Relaxed structures from a DFT study of interstitial O in amorphous In-Ga oxide (In:Ga = 1:1)

They can include metastable forms and reference structures, such as a clean host or a free molecule. Learned potentials proposed many of the starting structures, and made any amorphous part.

A periodic cell (Ga36In36O109, charge -2), relaxed in HSE06:
181
Lattice="13.1439 0 0 0 13.1439 0 0 0 13.1439" pbc="T T T"
O 2.623 2.135 0.084
O 3.842 12.779 0.131
In 10.474 7.404 0.192
O 5.87 7.751 0.183
O 12.948 4.067 0.306
Ga 12.736 10.069 0.406
In 2.664 10.926 0.372
O 9.598 5.451 0.517
Ga 7.965 0.352 0.581
O 12.721 0.914 0.559
Ga 5.44 3.638 0.634
In 7.376 6.373 0.609
In 8.007 10.119 0.764
O 12.179 6.463 0.965
O 8.708 8.11 1.047
O 11.363 11.442 1.046
Ga 8.364 3.167 1.051
O 7.046 4.417 1.149
In 0.861 2.475 1.322
O 3.335 7.563 1.357
O 0.909 11.289 1.383
In 11.313 4.423 1.498
In 3.703 1.004 1.709
O 7.375 1.73 1.671
O 7.945 12.048 1.755
Ga 12.048 12.97 1.869
O 9.865 3.09 2.022
In 5.21 8.555 1.955
O 12.515 9.065 1.994
O 4.698 2.842 2.066
O 4.169 10.556 2.079
O 10.412 0.449 2.65
O 6.855 9.711 2.581
O 1.916 1.078 2.67
O 1.851 3.874 2.688
O 6.767 6.912 2.67
O 12.359 2.788 2.83
O 5.301 0.388 2.941
In 12.269 7.334 3.019
In 6.085 11.659 2.999
In 8.408 8.222 3.231
O 9.599 10.002 3.163
In 0.259 10.493 3.192
Ga 6.08 2.124 3.342
O 4.173 5.457 3.308
In 2.722 7.045 3.255
Ga 10.678 2.141 3.514
O 11.566 5.31 3.454
In 9.393 12.021 3.51
O 12.789 12.453 3.501
O 1.977 9.268 3.637
Ga 3.381 3.822 3.694
O 6.741 3.904 3.744
Ga 6.012 5.564 3.696
O 0.844 6.481 3.808
Ga 3.546 10.296 3.818
O 4.376 8.373 3.916
In 0.301 4.344 3.995
O 10.345 7.464 4.002
In 1.304 0.247 4.437
O 4.503 2.638 4.553
O 9.736 3.512 4.705
Ga 10.176 5.537 4.705
O 2.613 11.737 4.661
O 7.518 12.014 4.719
O 7.329 1.782 4.828
O 12.624 9.272 4.78
O 5.107 10.819 4.803
O 8.34 5.694 4.867
In 10.527 9.438 5.003
O 10.941 1.306 5.217
Ga 7.906 3.658 5.18
O 8.244 8.711 5.284
O 10.475 11.537 5.276
O 2.365 4.299 5.366
O 5.749 6.201 5.424
O 12.824 3.331 5.635
Ga 4.643 7.659 5.633
In 1.367 8.925 5.589
O 2.82 7.275 5.687
Ga 6.982 0.331 5.827
In 6.888 10.235 5.833
O 2.209 1.437 5.947
Ga 11.47 12.891 6.006
Ga 4.021 1.77 6.062
O 5.139 0.297 6.165
O 0.177 12.856 6.185
In 7.519 6.913 6.303
O 10.724 5.277 6.437
In 10.97 3.009 6.521
In 3.79 11.75 6.457
Ga 2.538 5.685 6.564
O 5.887 8.491 6.668
O 2.775 9.912 6.813
In 1.21 3.181 6.937
O 7.248 4.093 6.957
O 10.675 8.907 7.05
O 0.738 8.343 7.422
O 9.246 2.285 7.535
O 7.753 13.058 7.473
O 1.099 5.218 7.584
O 4 5.712 7.627
Ga 1.038 0.307 7.729
O 4.136 2.544 7.747
O 7.761 10.095 7.738
O 5.387 11.19 7.711
O 10.96 13.129 7.781
In 5.383 4.247 8.02
Ga 12.224 8.656 7.994
O 8.528 7.243 8.072
Ga 9.166 9.022 8.096
O 2.894 12.962 8.095
Ga 2.398 8.846 8.332
Ga 9.306 0.537 8.434
O 0.736 1.952 8.443
In 10.706 5.461 8.434
Ga 8.214 3.416 8.534
O 11.688 3.628 8.505
Ga 6.465 12.379 8.629
In 5.859 9.386 8.677
O 4.111 8.311 8.792
O 12.074 6.949 8.927
O 0.436 12.241 8.976
Ga 3.981 1.095 9.117
Ga 0.615 5.964 9.229
O 5.807 0.782 9.327
O 9.002 4.876 9.427
O 5.905 6.038 9.384
Ga 3.958 6.53 9.437
O 2.041 7.103 9.43
O 11.929 9.778 9.389
O 6.637 3.388 9.548
In 11.62 12.017 9.54
O 9.508 12.058 9.637
O 1.842 9.769 9.786
O 9.182 9.102 9.94
O 8.756 1.579 9.973
Ga 12.456 2.903 10.1
In 7.809 7.022 10.062
O 6.748 11.287 10.106
In 2.109 11.729 10.056
O 3.731 4.821 10.277
O 0.445 4.574 10.375
O 11.564 1.046 10.549
O 3.267 1.992 10.549
O 6.435 8.57 10.492
Ga 8.507 10.775 10.482
O 3.888 12.671 10.572
In 11.477 8.296 10.745
In 6.875 1.733 10.952
In 5.682 4.729 11.091
O 0.576 2.202 11.319
O 10.955 3.414 11.282
In 2.186 3.66 11.271
O 10.051 6.835 11.259
In 1.864 8.313 11.279
Ga 10.009 1.775 11.418
O 0.065 7.115 11.465
O 3.803 7.487 11.546
In 9.44 4.761 11.602
O 12.023 11.913 11.629
O 7.502 5.763 11.703
In 5.362 11.845 11.849
O 1.485 12.74 11.794
Ga 12.974 0.537 11.855
Ga 2.93 0.771 11.931
Ga 5.271 8.841 11.945
O 3.905 10.176 11.946
O 5.623 2.887 12.125
O 6.787 0.165 12.324
O 8.567 2.869 12.334
O 9.058 10.848 12.258
O 11.358 9.145 12.609
Ga 10.503 11.923 12.632
O 2.047 5.417 12.677
Ga 0.229 5.726 12.722
O 1.19 9.612 12.669
O 9.634 0.438 12.786
O 6.291 10.283 12.835
O 4.879 5.22 13.055
Ga 3.547 6.418 13.075
